Relaxed structures from a DFT study of a Si dangling bond (backed by two Si and one O) near the interface of HfSiO4 on Si(001)

They can include metastable forms and reference structures, such as a clean host or a free molecule. Learned potentials proposed many of the starting structures, and made any amorphous part.

A periodic cell (H7Hf38O176Si246, net moment 1 μB), relaxed in HSE06:
467
Lattice="10.8885 10.8885 0 -10.8885 10.8885 0 -1.2979 0.0441 32.6726" pbc="T T T"
O 1.192 3.938 0.102
O 3.598 6.819 0.1
O 1.191 14.826 0.101
O 3.597 17.708 0.098
O -1.638 12.316 0.166
O 9.25 12.316 0.165
Si 4.826 5.773 0.449
Si 4.825 16.661 0.448
Si 0.245 5.227 0.478
Si -5.262 10.248 0.462
Si 5.626 10.248 0.463
Si 0.245 16.116 0.477
Si -3.462 8.66 0.648
Si 7.426 8.659 0.648
Si -2.778 13.39 0.639
Si 8.11 13.39 0.638
Si 2.551 7.928 0.736
Si -0.536 11.235 0.712
Si 10.352 11.234 0.709
Si 2.551 18.816 0.734
Si 2.274 2.888 0.768
Si 2.273 13.776 0.768
Si -1.565 4.184 1.742
Si -1.564 15.072 1.743
Si -4.441 6.876 1.805
Si 6.448 6.876 1.806
Si -4.4 12.131 1.772
Si 6.488 12.131 1.772
Si 3.844 4.152 1.913
Si -7.044 9.527 1.866
Si 3.845 9.527 1.867
Si -1.704 9.576 1.902
Si 9.185 9.576 1.9
Si 3.844 15.041 1.913
Si 1.04 1.414 2.063
Si 1.105 6.73 2.072
Si 1.04 12.303 2.065
Si 1.105 17.619 2.071
Si -3.002 5.492 3.1
Si -3.002 16.381 3.101
Si -0.332 8.178 3.235
Si -8.419 10.884 3.242
Si 2.47 10.884 3.244
Si -5.694 13.574 3.159
Si 5.194 13.575 3.159
Si -0.332 19.066 3.233
Si -0.313 2.851 3.3
Si -5.764 8.152 3.293
Si 5.125 8.152 3.294
Si -3.035 10.922 3.294
Si 7.854 10.922 3.292
Si -0.313 13.74 3.303
Si 2.508 5.431 3.394
Si 2.508 16.32 3.394
Si -4.325 14.975 4.503
Si 6.563 14.975 4.502
Si -1.698 6.82 4.572
Si -4.389 9.536 4.627
Si 1.081 9.526 4.579
Si 6.5 9.536 4.627
Si -7.08 12.275 4.582
Si -1.666 12.319 4.613
Si 3.81 12.276 4.582
Si 9.222 12.319 4.611
Si -1.697 17.709 4.572
Si 1.081 20.415 4.577
Si 1.081 4.105 4.69
Si 3.822 6.829 4.707
Si 1.082 14.995 4.691
Si 3.822 17.718 4.707
Si -0.275 10.923 5.924
Si 10.613 10.923 5.922
Si -5.67 16.316 5.948
Si 5.219 16.317 5.948
Si 2.445 2.711 5.985
Si -0.313 5.493 5.965
Si -3.024 8.171 5.971
Si 2.422 8.2 5.995
Si 7.865 8.171 5.97
Si -5.744 10.915 5.966
Si 5.146 10.916 5.966
Si 2.447 13.601 5.986
Si -3.014 13.663 5.964
Si 7.876 13.662 5.963
Si -0.312 16.382 5.966
Si 2.421 19.089 5.994
Si -1.649 4.118 7.335
Si -4.357 6.8 7.346
Si 1.052 6.838 7.324
Si -7.102 9.564 7.344
Si -1.637 9.554 7.282
Si 3.789 9.564 7.344
Si 9.252 9.555 7.282
Si -9.813 12.246 7.336
Si 1.077 12.247 7.337
Si -4.374 12.284 7.304
Si 6.517 12.283 7.304
Si -7.066 14.983 7.301
Si -1.649 15.008 7.335
Si 3.824 14.984 7.302
Si -4.357 17.689 7.346
Si 1.052 17.729 7.324
Si 2.442 5.466 8.64
Si -3.006 10.906 8.639
Si 7.884 10.906 8.641
Si 2.443 16.357 8.639
Si -0.285 2.74 8.683
Si -2.997 5.46 8.721
Si -5.737 8.179 8.687
Si -0.293 8.205 8.671
Si 5.154 8.18 8.687
Si -8.459 10.908 8.719
Si 2.433 10.909 8.718
Si -5.719 13.637 8.673
Si -0.284 13.632 8.682
Si 5.173 13.638 8.672
Si -2.996 16.35 8.722
Si -0.293 19.096 8.672
Si -1.672 1.372 10.022
Si 1.105 4.109 10.016
Si -7.117 6.82 10.037
Si 3.772 6.818 10.034
Si -1.635 6.851 10.043
Si -4.349 9.549 10.025
Si 6.543 9.549 10.027
Si -7.069 12.289 10.032
Si -1.671 12.262 10.018
Si 3.825 12.289 10.031
Si 1.106 15.003 10.015
Si -1.635 17.743 10.044
Si -4.376 4.093 10.064
Si -9.825 9.53 10.058
Si 1.065 9.53 10.054
Si -4.378 14.982 10.061
Si -3.036 2.701 11.416
Si -5.748 5.474 11.399
Si -0.252 5.483 11.363
Si -8.466 8.17 11.427
Si -3.002 8.192 11.412
Si 2.424 8.169 11.421
Si -11.207 10.897 11.376
Si -5.708 10.924 11.376
Si -0.318 10.897 11.369
Si 5.188 10.925 11.379
Si -3.036 13.59 11.41
Si -8.401 13.666 11.386
Si 2.492 13.671 11.379
Si -5.748 16.361 11.399
Si -0.251 16.379 11.364
Si -3.002 19.081 11.419
Si -9.791 12.265 12.634
Si 1.102 12.269 12.62
Si -1.64 15.007 12.648
Si -1.639 4.114 12.657
Si -4.394 6.835 12.749
Si -7.06 9.561 12.713
Si 3.834 9.558 12.707
Si 1.071 6.805 12.805
Si -1.659 9.56 12.787
Si -4.399 12.243 12.828
Si 6.493 12.243 12.839
Si -7.058 15.011 12.814
Si 3.831 15.011 12.815
Si -4.395 17.72 12.754
Si 1.07 17.697 12.816
Si -1.658 20.449 12.796
Si -0.236 2.75 13.935
Si -0.233 13.647 13.914
Si -3.033 5.408 14.025
Si -8.452 10.931 14.01
Si 2.446 10.933 13.99
Si -3.032 16.292 14.028
Si -5.717 8.247 14.126
Si -0.319 8.174 14.143
Si 5.169 8.246 14.129
Si 2.471 5.482 14.185
Si -3.045 10.862 14.196
Si 7.847 10.86 14.21
Si -5.729 13.635 14.221
Si 5.153 13.636 14.227
Si 2.471 16.365 14.191
Si -0.323 19.065 14.158
Si -1.586 1.44 15.306
Si -1.581 12.336 15.27
Si 1.06 4.05 15.397
Si -1.799 6.829 15.412
Si -9.745 9.554 15.405
Si 1.152 9.56 15.372
Si 1.057 14.927 15.397
Si -1.801 17.714 15.418
Si -4.282 4.082 15.548
Si -7.025 6.874 15.526
Si 3.858 6.875 15.53
Si -7.209 12.279 15.489
Si 3.67 12.275 15.49
Si -4.278 14.961 15.553
Si -4.366 9.489 15.672
Si 6.52 9.487 15.675
Si -0.499 5.307 16.563
Si -11.008 11.09 16.61
Si -0.133 11.078 16.564
Si -0.498 16.189 16.562
Si -5.259 5.879 16.69
Si -5.263 16.76 16.686
Si -2.541 2.98 16.785
Si -8.143 8.523 16.809
Si 2.735 8.531 16.806
Si -5.992 10.792 16.813
Si 4.892 10.791 16.813
Si -2.528 13.853 16.782
Si -3.558 7.544 16.875
Si 2.004 13.328 16.865
Si -8.853 13.358 16.861
Si -3.564 18.428 16.876
O -1.522 4.203 17.219
O -1.521 15.085 17.218
O -9.958 12.18 17.312
O 0.898 12.151 17.314
O -7.047 9.649 17.509
O 3.837 9.648 17.507
H -0.901 10.334 17.592
O 0.307 6.185 17.661
O 0.313 17.063 17.66
O -2.721 2.082 18.101
H -5.644 5.512 18.074
O -5.531 11.698 18.104
O 5.346 11.7 18.104
O -2.683 12.946 18.096
H -5.647 16.394 18.071
O -8.793 8.185 18.269
O 2.073 8.209 18.265
O -8.51 13.883 18.351
O 2.347 13.855 18.352
O -3.249 7.538 18.486
O -3.262 18.418 18.487
Hf 0.586 7.167 19.295
Hf 0.587 18.053 19.29
O -7.732 11.544 19.612
O 3.15 11.54 19.619
Si -6.1 11.893 19.599
Si 4.781 11.892 19.601
O -0.976 19.441 19.745
O -0.972 8.562 19.765
O -11.239 11.329 19.77
O -0.324 11.34 19.825
Hf -2.069 1.729 19.941
Hf -7.693 9.423 19.877
Hf 3.195 9.423 19.883
O -1.072 5.888 20.007
Hf -2.057 12.618 19.952
Hf -9.353 13.013 19.971
Hf 1.521 12.998 19.987
O -1.076 16.775 20.004
O -0.112 3.263 20.145
O -6.739 7.742 20.083
O 4.151 7.74 20.068
O -5.797 13.343 20.217
O 5.083 13.342 20.218
O -0.119 14.149 20.153
O 1.954 6.256 20.302
O -9.625 9.235 20.292
O 1.269 9.223 20.32
O -3.388 11.287 20.304
O 7.49 11.288 20.297
O -6.541 15.948 20.251
O 4.335 15.946 20.252
O 1.946 17.151 20.317
O -2.557 3.646 20.448
Hf -2.644 7.294 20.356
O -2.561 14.532 20.448
Hf -2.647 18.181 20.353
Si -0.229 9.846 20.495
O -5.69 10.546 20.47
O 5.192 10.543 20.469
Si -0.24 20.736 20.461
Si -1.168 4.392 20.719
Si 3.519 6.382 20.721
Si -1.174 15.282 20.72
Si 3.513 17.27 20.729
Si -6.633 14.519 21
Si 4.246 14.517 21.003
O -8.174 14.077 21.081
O 2.707 14.071 21.086
O -3.299 8.99 21.264
O 7.589 8.99 21.259
Si -4.27 10.368 21.439
Si 6.615 10.365 21.435
O -3.835 6.235 21.658
O -3.834 17.122 21.66
O -9.509 11.844 21.858
O 1.383 11.843 21.883
O -7.728 9.768 22.038
O 3.164 9.768 22.05
O -0.623 20.802 22.023
O -1.565 1.655 22.091
O -0.618 9.907 22.055
O -1.561 12.545 22.104
O -0.923 4.739 22.292
O -7.27 6.592 22.306
O 3.617 6.6 22.297
O -1.598 7.364 22.341
O -0.931 15.629 22.292
O -1.598 18.256 22.339
O -5.979 14.769 22.494
O 4.906 14.769 22.495
O 5.735 9.248 22.602
O -5.153 9.251 22.605
Si -8.236 11.191 22.694
Si 2.658 11.187 22.711
O -3.973 11.457 22.655
O 6.914 11.455 22.65
O 3.816 12.248 22.93
O -7.078 12.251 22.922
Si -2.869 12.557 23.121
Si 8.017 12.557 23.112
Si -1.228 6.041 23.214
Hf -3.544 8.007 23.187
Si -1.229 16.933 23.213
Hf -3.544 18.895 23.185
Hf -4.33 5.04 23.323
Hf -6.758 8.201 23.327
Hf 4.13 8.2 23.33
Hf -11.083 11.277 23.288
Hf -0.189 11.282 23.308
Hf -4.328 15.929 23.327
O -3.547 3.11 23.359
O -3.544 14 23.366
O -5.152 6.969 23.888
O 5.736 6.967 23.888
O -2.636 5.901 24.048
O -8.804 7.992 24.026
O 2.086 7.991 24.033
O -2.637 16.797 24.049
O -9.059 10.901 24.072
O 1.837 10.898 24.091
O 0.042 6.193 24.174
Hf -6.332 13.579 24.196
Hf 4.559 13.581 24.199
O 0.043 17.082 24.171
O -1.983 11.884 24.348
O 8.907 11.884 24.337
O -3.035 9.129 24.661
O 7.851 9.133 24.657
Si 1.335 6.822 24.885
Si 1.335 17.713 24.882
O -0.245 20.916 24.935
O -0.242 10.031 24.951
O -5.229 12.209 25.02
O 5.663 12.21 25.02
O -5.265 4.386 25.162
O 2.426 5.668 25.226
O -6.932 9.216 25.175
O 3.961 9.216 25.177
O -5.267 15.272 25.162
O 2.425 16.559 25.228
O -7.885 14.015 25.331
O 3.003 14.018 25.331
Hf -9.159 9.443 25.71
Hf 1.732 9.439 25.723
Hf -2.034 10.32 25.798
Hf 8.857 10.322 25.791
Si 2.521 4.393 26.217
O 0.948 7.687 26.195
Si 2.52 15.283 26.217
O 0.947 18.581 26.189
Si -4.986 11.992 26.578
Si 5.905 11.993 26.578
Si -6.382 9.281 26.702
Si 4.511 9.282 26.703
O 1.071 4.271 26.948
O -3.455 11.563 26.916
O 7.437 11.565 26.913
O 1.07 15.16 26.948
O -1.069 1.179 26.96
O -1.071 12.064 26.966
O -5.262 8.175 27.076
O 5.629 8.175 27.077
O -5.843 10.743 27.08
O 5.049 10.744 27.08
Hf -5.18 4.429 27.211
O 1.189 10.643 27.206
O -9.698 10.651 27.189
Hf -5.181 15.316 27.211
O -5.256 13.389 27.304
O 5.633 13.391 27.304
O -1.914 9.182 27.416
O -7.3 15.501 27.448
O 3.588 15.501 27.449
O -1.913 20.072 27.41
O -7.747 9.121 27.534
O 3.145 9.121 27.534
O -3.265 4.721 27.741
O -3.266 15.609 27.741
Si -10.689 11.667 27.821
Si 0.197 11.664 27.829
O -9.769 12.902 28.409
O 1.118 12.901 28.411
O -5.71 6.146 28.648
Si -5.106 7.656 28.628
Si 5.784 7.656 28.629
O -5.71 17.035 28.648
Hf -2.491 11.983 28.678
Hf 8.401 11.985 28.675
Hf 0.591 4.093 28.789
Hf 0.59 14.981 28.789
O -1.327 3.207 28.885
Si -2.423 8.894 28.911
O -1.328 14.096 28.886
Si -2.421 19.784 28.906
Si -2.248 4.595 28.989
O -3.522 7.692 28.997
Si -2.249 15.484 28.989
O -3.52 18.582 28.996
O -0.929 5.603 29.073
O -7.366 11.731 29.082
O 3.523 11.731 29.082
O -0.929 16.491 29.073
O -11.482 11.186 29.183
O -0.597 11.188 29.192
O -3.05 10.269 29.476
O 7.843 10.27 29.471
O -6.001 8.561 29.597
O 4.888 8.562 29.598
Si -8.593 12.581 29.589
Si 2.295 12.581 29.59
O -5.638 14.703 29.558
O 5.251 14.703 29.557
Hf 3.676 5.04 29.713
O 1.609 5.711 29.654
Hf -7.55 9.78 29.688
Hf 3.338 9.78 29.69
Hf 3.676 15.928 29.712
O 1.609 16.6 29.654
O -1.099 8.503 29.832
O -3.717 12.966 29.785
O 7.172 12.965 29.782
O -1.097 19.391 29.827
O -9.287 8.785 29.936
O 1.601 8.783 29.938
O -8.49 14.194 29.895
O 2.398 14.194 29.895
O -3.167 4.548 30.332
O -3.167 15.438 30.332
Si -4.338 3.397 30.433
Hf 0.164 7.011 30.413
Si -4.339 14.287 30.435
Hf 0.165 17.9 30.412
O -9.327 11.558 30.619
O 1.564 11.556 30.62
Hf -10.71 10.099 30.749
Hf 0.18 10.098 30.753
O 3.964 5.384 31.602
O -7.045 10.26 31.586
O 3.843 10.259 31.587
O 3.964 16.273 31.602
O -0.947 6.095 31.745
O -0.946 16.984 31.744
H -4.332 8.303 31.954
H 6.554 8.302 31.954
O -4.763 14.075 31.97
O 6.125 14.073 31.968
O 0.408 8.419 32.068
O -11.929 10.783 32.073
O -1.038 10.783 32.077
O 0.408 19.309 32.065
H -9.221 13.12 32.34
H 1.666 13.12 32.341

A periodic cell (H7Hf38O176Si246, charge -1), relaxed in HSE06:
467
Lattice="10.8885 10.8885 0 -10.8885 10.8885 0 -1.2979 0.0441 32.6726" pbc="T T T"
O 1.198 3.939 0.103
O 3.602 6.822 0.099
O 1.199 14.826 0.102
O 3.602 17.71 0.1
O -1.633 12.317 0.168
O 9.255 12.316 0.166
Si 4.83 5.774 0.446
Si 4.83 16.662 0.445
Si 0.25 5.228 0.48
Si -5.259 10.248 0.459
Si 5.63 10.249 0.46
Si 0.25 16.115 0.478
Si -3.458 8.661 0.65
Si 7.431 8.661 0.648
Si -2.773 13.391 0.641
Si 8.115 13.39 0.639
Si 2.554 7.929 0.734
Si -0.532 11.235 0.715
Si 10.357 11.235 0.711
Si 2.553 18.817 0.733
Si 2.28 2.889 0.77
Si 2.28 13.777 0.771
Si -1.56 4.185 1.744
Si -1.559 15.073 1.745
Si -4.436 6.876 1.805
Si 6.453 6.877 1.804
Si -4.396 12.131 1.773
Si 6.492 12.131 1.773
Si 3.85 4.155 1.914
Si -7.04 9.528 1.865
Si 3.849 9.528 1.866
Si -1.699 9.578 1.906
Si 9.19 9.578 1.902
Si 3.85 15.043 1.914
Si 1.045 1.415 2.064
Si 1.11 6.732 2.074
Si 1.046 12.304 2.066
Si 1.11 17.619 2.072
Si -2.997 5.494 3.103
Si -2.996 16.383 3.102
Si -0.325 8.18 3.238
Si -8.413 10.886 3.244
Si 2.477 10.886 3.244
Si -5.688 13.577 3.161
Si 5.2 13.576 3.161
Si -0.326 19.067 3.236
Si -0.307 2.852 3.303
Si -5.759 8.153 3.294
Si 5.13 8.153 3.293
Si -3.029 10.925 3.297
Si 7.859 10.923 3.294
Si -0.306 13.742 3.304
Si 2.514 5.434 3.396
Si 2.514 16.322 3.396
Si -4.319 14.978 4.505
Si 6.569 14.977 4.505
Si -1.691 6.822 4.575
Si -4.383 9.537 4.629
Si 1.089 9.529 4.581
Si 6.506 9.537 4.629
Si -7.073 12.277 4.584
Si -1.659 12.322 4.617
Si 3.816 12.277 4.585
Si 9.228 12.321 4.614
Si -1.692 17.711 4.575
Si 1.086 20.417 4.579
Si 1.088 4.107 4.692
Si 3.829 6.832 4.709
Si 1.088 14.996 4.695
Si 3.828 17.72 4.709
Si -0.264 10.928 5.928
Si 10.62 10.925 5.926
Si 2.452 2.714 5.988
Si -3.006 2.776 5.966
Si -0.306 5.495 5.969
Si -3.017 8.174 5.974
Si 2.43 8.203 5.998
Si 7.871 8.174 5.974
Si -5.737 10.918 5.969
Si 5.153 10.917 5.97
Si 2.453 13.603 5.99
Si -3.006 13.667 5.967
Si -5.662 16.32 5.951
Si 5.225 16.319 5.951
Si -0.306 16.385 5.969
Si 2.428 19.091 5.997
Si -1.641 4.12 7.339
Si 1.061 6.841 7.326
Si -7.096 9.567 7.348
Si -1.626 9.557 7.283
Si 9.259 9.557 7.287
Si -9.806 12.249 7.34
Si -4.366 12.288 7.306
Si 1.086 12.251 7.347
Si 6.524 12.285 7.308
Si -7.058 14.986 7.303
Si -1.643 15.013 7.341
Si 3.83 14.985 7.306
Si 1.057 17.732 7.328
Si -4.35 6.803 7.35
Si 3.797 9.566 7.35
Si -4.349 17.692 7.352
Si 2.45 5.469 8.643
Si -2.994 10.911 8.638
Si 7.892 10.909 8.646
Si 2.45 16.36 8.642
Si -0.279 2.742 8.688
Si -2.989 5.462 8.725
Si -5.729 8.183 8.69
Si -0.284 8.208 8.673
Si 5.163 8.183 8.696
Si -8.452 10.91 8.724
Si 2.445 10.911 8.729
Si -5.712 13.641 8.676
Si -0.277 13.639 8.692
Si 5.18 13.64 8.676
Si -2.988 16.355 8.731
Si -0.286 19.099 8.677
Si -1.663 1.373 10.029
Si 1.114 4.113 10.018
Si -7.112 6.823 10.039
Si 3.78 6.819 10.041
Si -1.623 6.852 10.045
Si -4.335 9.555 10.021
Si 6.553 9.552 10.037
Si -7.061 12.293 10.035
Si -1.667 12.267 10.024
Si 3.84 12.29 10.043
Si 1.111 15.014 10.025
Si -4.368 4.093 10.067
Si -9.82 9.535 10.065
Si 1.074 9.529 10.061
Si -4.372 14.986 10.067
Si -1.628 17.75 10.055
Si -3.028 2.703 11.421
Si -5.741 5.476 11.399
Si -0.245 5.482 11.367
Si -8.458 8.173 11.431
Si -2.994 8.194 11.409
Si 2.432 8.167 11.433
Si -11.199 10.901 11.387
Si -5.694 10.926 11.371
Si -0.311 10.9 11.373
Si 5.209 10.93 11.396
Si -3.033 13.595 11.42
Si -8.397 13.668 11.39
Si 2.501 13.676 11.382
Si -5.742 16.364 11.409
Si -0.24 16.396 11.38
Si -2.988 19.092 11.434
Si -9.782 12.272 12.642
Si 1.11 12.273 12.622
Si -1.625 4.106 12.66
Si -4.385 6.838 12.746
Si -7.047 9.567 12.703
Si 3.844 9.559 12.712
Si -1.635 15.017 12.653
Si 1.079 6.797 12.816
Si -1.653 9.561 12.788
Si -4.402 12.247 12.837
Si -7.055 15.01 12.822
Si 3.837 15.015 12.817
Si -4.388 17.727 12.759
Si 1.073 17.723 12.839
Si -1.647 20.458 12.82
Si 6.523 12.241 12.864
Si -0.253 2.727 13.949
Si -0.227 13.652 13.915
Si -3.025 5.406 14.014
Si -8.447 10.914 13.997
Si 2.454 10.937 13.992
Si -3.024 16.304 14.036
Si -5.713 8.247 14.117
Si -0.314 8.173 14.144
Si 5.179 8.252 14.14
Si 2.47 5.464 14.207
Si -3.042 10.862 14.196
Si -5.742 13.631 14.241
Si 5.165 13.641 14.225
Si 2.481 16.375 14.19
Si -0.288 19.115 14.2
Si 7.9 10.89 14.257
Si -1.577 12.338 15.267
Si -1.455 1.369 15.398
Si 1.051 4.014 15.404
Si -1.793 6.823 15.408
Si 1.158 9.562 15.371
Si 1.064 14.936 15.395
Si -1.788 17.737 15.416
Si -4.259 4.073 15.541
Si -7.024 6.887 15.526
Si 3.864 6.872 15.532
Si -9.779 9.683 15.457
Si -7.239 12.264 15.493
Si 3.68 12.279 15.491
Si -4.278 14.967 15.552
Si -4.367 9.49 15.667
Si 6.54 9.498 15.678
Si -0.495 5.295 16.559
Si -0.127 11.082 16.562
Si -0.499 16.197 16.556
Si -5.253 5.872 16.673
Si -5.253 16.767 16.694
Si -2.51 2.952 16.768
Si 2.741 8.529 16.804
Si -8.167 8.554 16.778
Si -5.997 10.793 16.809
Si 4.9 10.788 16.814
Si -2.527 13.858 16.774
Si -3.557 7.541 16.863
Si -11.106 10.955 16.944
Si -8.894 13.316 16.899
Si 2.009 13.333 16.861
Si -3.554 18.437 16.876
O -1.526 4.206 17.22
O -1.519 15.087 17.209
O 0.903 12.155 17.317
O -7.039 9.645 17.515
O 3.841 9.646 17.509
O -9.968 12.19 17.532
H -0.895 10.338 17.59
O 0.308 6.186 17.653
O 0.309 17.061 17.661
O -2.763 2.12 18.118
H -5.632 5.512 18.061
O -5.526 11.701 18.096
O 5.341 11.699 18.109
O -2.682 12.952 18.09
H -5.64 16.397 18.077
O -8.778 8.178 18.255
O 2.075 8.209 18.264
O -8.463 13.922 18.339
O 2.349 13.859 18.352
O -3.252 7.538 18.477
O -3.262 18.422 18.491
Hf 0.578 7.169 19.285
Hf 0.58 18.085 19.269
O -7.731 11.531 19.595
O 3.141 11.538 19.619
Si -6.105 11.892 19.589
Si 4.773 11.891 19.602
O -0.979 8.566 19.759
Hf -7.698 9.415 19.83
O -0.327 11.347 19.823
O -0.988 19.439 19.787
O -0.358 0.476 19.855
Hf -2.089 1.743 19.937
Hf 3.19 9.419 19.875
Hf -2.061 12.626 19.946
Hf -9.397 12.966 19.87
O -1.08 5.893 19.999
Hf 1.511 12.994 19.974
O -1.084 16.781 20.002
O -0.131 3.262 20.114
O -6.741 7.74 20.09
O 4.138 7.735 20.078
O -0.127 14.151 20.146
O -5.801 13.338 20.213
O 5.068 13.343 20.22
O 4.308 15.946 20.244
O 1.933 6.264 20.31
Hf -2.65 7.294 20.343
O 1.263 9.23 20.312
O -9.631 9.252 20.265
O -3.383 11.288 20.3
O 7.47 11.298 20.308
O -6.573 15.939 20.251
O 1.925 17.173 20.313
O -2.566 14.538 20.447
Hf -2.649 18.186 20.352
O -2.568 3.658 20.473
Si -0.235 9.85 20.488
O -5.688 10.544 20.458
O 5.179 10.539 20.472
Si -0.246 20.744 20.476
Si -1.167 4.393 20.711
Si 3.5 6.375 20.724
Si -1.177 15.289 20.713
Si 3.493 17.274 20.725
O -8.207 14.026 21.031
Si -6.681 14.497 20.98
Si 4.226 14.518 20.996
O 2.689 14.067 21.085
O -3.305 8.989 21.254
O 7.576 8.991 21.266
Si -4.275 10.367 21.425
Si 6.604 10.366 21.437
O -3.846 6.239 21.651
O -3.851 17.122 21.659
O -9.523 11.84 21.856
O 1.373 11.844 21.883
O -7.736 9.761 22.025
O -0.625 9.909 22.049
O -0.617 20.786 22.045
O -1.585 1.661 22.104
O 3.152 9.766 22.051
O -1.567 12.548 22.105
O -0.905 4.745 22.281
O -7.288 6.586 22.305
O 3.6 6.593 22.302
O -1.608 7.363 22.338
O -0.934 15.628 22.288
O -1.618 18.25 22.355
O -6.018 14.761 22.481
O 4.889 14.775 22.487
O -5.16 9.249 22.597
O 5.719 9.243 22.606
O -3.979 11.449 22.648
Si -8.25 11.183 22.675
Si 2.649 11.187 22.708
O 6.898 11.444 22.663
O -7.084 12.234 22.92
O 3.81 12.246 22.93
Si -2.883 12.555 23.114
Si 7.997 12.552 23.12
Si -1.234 6.039 23.206
Hf -3.557 8.007 23.174
Si -1.247 16.923 23.218
Hf -3.56 18.89 23.185
Hf -4.345 5.047 23.306
Hf -6.778 8.207 23.305
Hf 4.116 8.197 23.326
Hf -11.088 11.29 23.276
Hf -0.199 11.285 23.299
Hf -4.353 15.925 23.302
O -3.59 3.096 23.369
O -3.57 13.993 23.35
O -5.163 6.966 23.874
O 5.72 6.961 23.887
O -2.644 5.884 24.034
O -8.824 7.989 24.017
O 2.07 7.992 24.034
O -2.658 16.771 24.047
O -9.062 10.892 24.064
O 1.828 10.9 24.09
O 0.023 6.198 24.185
Hf -6.346 13.571 24.177
Hf 4.571 13.576 24.189
O 0.023 17.072 24.182
O -1.997 11.882 24.345
O 8.889 11.883 24.346
O -3.042 9.119 24.658
O 7.842 9.12 24.665
Si 1.322 6.823 24.888
O -0.25 10.032 24.947
Si 1.32 17.71 24.879
O -0.25 20.926 24.938
O -5.227 12.217 25.012
O 5.655 12.198 25.025
O -5.27 4.39 25.162
O 2.414 5.668 25.228
O -6.945 9.201 25.17
O 3.947 9.214 25.18
O -5.28 15.269 25.155
O 2.415 16.56 25.226
O -7.894 14.013 25.324
O 3.013 14.02 25.322
Hf -9.176 9.446 25.693
Hf 1.721 9.441 25.715
Hf -2.044 10.315 25.788
Hf 8.849 10.321 25.783
Si 2.516 4.389 26.212
O 0.942 7.689 26.2
Si 2.522 15.281 26.208
O 0.938 18.582 26.186
Si -4.992 11.992 26.568
Si 5.898 11.989 26.582
Si -6.391 9.278 26.695
Si 4.503 9.279 26.703
O 1.068 4.266 26.948
O -3.464 11.553 26.913
O 7.431 11.562 26.919
O 1.072 15.15 26.942
O -1.073 1.179 26.964
O -1.078 12.062 26.964
O -5.263 8.18 27.075
O 5.621 8.171 27.075
O -5.857 10.746 27.06
O 5.045 10.738 27.088
Hf -5.182 4.427 27.2
O 1.184 10.644 27.204
O -9.694 10.653 27.186
Hf -5.184 15.312 27.192
O -5.253 13.387 27.305
O 5.628 13.389 27.305
O -1.916 9.182 27.413
O -7.303 15.495 27.444
O 3.587 15.501 27.444
O -1.916 20.077 27.412
O -7.745 9.116 27.542
O 3.141 9.119 27.541
O -3.266 4.718 27.738
O -3.269 15.608 27.732
Si -10.69 11.663 27.819
Si 0.189 11.662 27.826
O -9.773 12.898 28.412
O 1.11 12.897 28.412
O -5.711 6.144 28.641
Si -5.108 7.654 28.623
Si 5.781 7.651 28.625
O -5.71 17.028 28.644
Hf -2.498 11.978 28.672
Hf 8.4 11.979 28.675
Hf 0.59 4.09 28.789
Hf 0.588 14.979 28.782
O -1.328 3.206 28.887
Si -2.425 8.892 28.906
O -1.332 14.096 28.878
Si -2.424 19.783 28.905
Si -2.25 4.593 28.986
O -3.523 7.688 28.992
Si -2.253 15.483 28.98
O -3.523 18.581 28.992
O -0.931 5.601 29.072
O -7.369 11.727 29.084
O 3.516 11.728 29.083
O -0.932 16.49 29.067
O -11.481 11.179 29.182
O -0.604 11.185 29.19
O -3.055 10.264 29.473
O 7.84 10.267 29.478
O -5.999 8.555 29.601
O 4.886 8.554 29.598
Si -8.596 12.577 29.591
Si 2.288 12.579 29.59
O -5.643 14.695 29.565
O 5.247 14.699 29.563
O 1.605 16.598 29.649
Hf 3.677 5.035 29.708
O 1.607 5.709 29.654
Hf -7.55 9.772 29.681
Hf 3.337 9.775 29.685
Hf 3.675 15.925 29.706
O -1.102 8.5 29.83
O -3.716 12.963 29.788
O 7.173 12.965 29.782
O -1.101 19.388 29.828
O -9.289 8.781 29.936
O 1.599 8.783 29.937
O -8.492 14.191 29.895
O 2.394 14.192 29.891
O -3.169 4.548 30.329
O -3.17 15.438 30.323
Si -4.339 3.395 30.433
Hf 0.163 7.009 30.41
Si -4.339 14.285 30.434
Hf 0.162 17.897 30.408
O -9.33 11.557 30.623
O 1.556 11.558 30.622
Hf -10.71 10.096 30.749
Hf 0.176 10.096 30.751
O 3.964 5.386 31.599
O -7.044 10.257 31.584
O 3.845 10.259 31.584
O 3.962 16.274 31.597
O -0.946 6.093 31.745
O -0.946 16.979 31.742
H -4.325 8.305 31.956
H 6.561 8.305 31.953
O -4.756 14.077 31.972
O 6.129 14.072 31.969
O 0.408 8.417 32.066
O -11.927 10.781 32.074
O -1.039 10.78 32.079
O 0.408 19.304 32.065
H -9.215 13.123 32.342
H 1.674 13.121 32.343
